Computed properties of NaNb3O8 (C2/c)

This crystal was derived from LiNb3O8 (C2/c; itself a constructed crystal) by replacing Li by Na.

How was it computed?
The geometry is from HSE06 (420 eV cutoff) under symmetry constraints. Values from r2SCAN and the machine-learned potential MACE-MPA-0 follow a separate relaxation.

Computing times, on virtual CPUs of a shared Intel Xeon server
Method | k-points | One run
HSE06 | 2×2×3 | 3.5 min on 1 CPU
r2SCAN | 3×3×4 | 3 min on 1 CPU
r2SCAN+D3(BJ) | 3×3×4 | 96 s on 1 CPU
HISS | 2×2×3 | 2.2 min on 2 CPUs
MACE-MPA-0 | n/a | 1.3 s on 1 CPU
PBEsol+DMFT (w2dynamics) | 8×6×6 | not given
One run is the wall time to compute the 24-atom cell from scratch, at fixed geometry with those k-points, plus any analysis of its bands, orbitals and charges, which differs between methods. Semilocal runs correct the energies, forces and stresses of HSE06 and HISS for a coarse k-mesh, and a single run's time leaves them out. DMFT's k-points and times are for primitive cells, which can have fewer atoms, and one run covers its bands and all the iterations of its loop.

The HSE06 k-mesh is coarse, which can put its gap about 0.05 eV off.

Where are the atoms?
{"space_group": "C2/c (No. 15)", "abc_angstrom": [9.663, 11.799, 5.142], "angles": [90, 91.74, 90], "sites": [["Na", "4e", 0, 0.1481, 0.75], ["O", "8f", 0.124, 0.1982, 0.132], ["O", "8f", 0.1132, 0.6747, 0.0745], ["O", "8f", 0.1263, 0.4311, 0.0834], ["O", "8f", 0.1595, 0.0392, 0.5374], ["Nb", "4e", 0, 0.3357, 0.25], ["Nb", "8f", 0.2474, 0.0905, 0.242]]}

Na has 6 O at 2.31 to 2.54 Å; Nb has 6 O at 1.82 to 2.40 Å.

What is known of its stability?
At 0 K, HSE06 finds no imaginary vibration at the zone centre.

What does the calculation predict?
Property | Method and value
Band gap (eV) | HSE06 gives 4.47, r2SCAN gives 3.38
Formation energy (eV/atom) | HSE06 gives −2.694, r2SCAN gives −2.848, MACE-MPA-0 gives −2.690
Volume per atom (Å³) | HSE06 gives 12.21, r2SCAN gives 12.23, MACE-MPA-0 gives 12.91
Bulk modulus (GPa) | MACE-MPA-0 gives 90
Harmonic-mean electron mass (m_e) | r2SCAN gives 1.478
Shear modulus (GPa) | MACE-MPA-0 gives 49

In HSE06 the gap is indirect. Dynamical mean-field theory (PBEsol+DMFT in w2dynamics; U = 3.1 eV and J = 0.48 eV on Nb d; a static U of 8 eV on O p) describes the paramagnet at 600 K. Such results depend on U and J, and a gap is typically 0.6 eV off. The paramagnet is an insulator, whose states are 3% Nb d just below the gap and 87% just above. It has a gap of about 4.3 eV and no large unscreened d moment.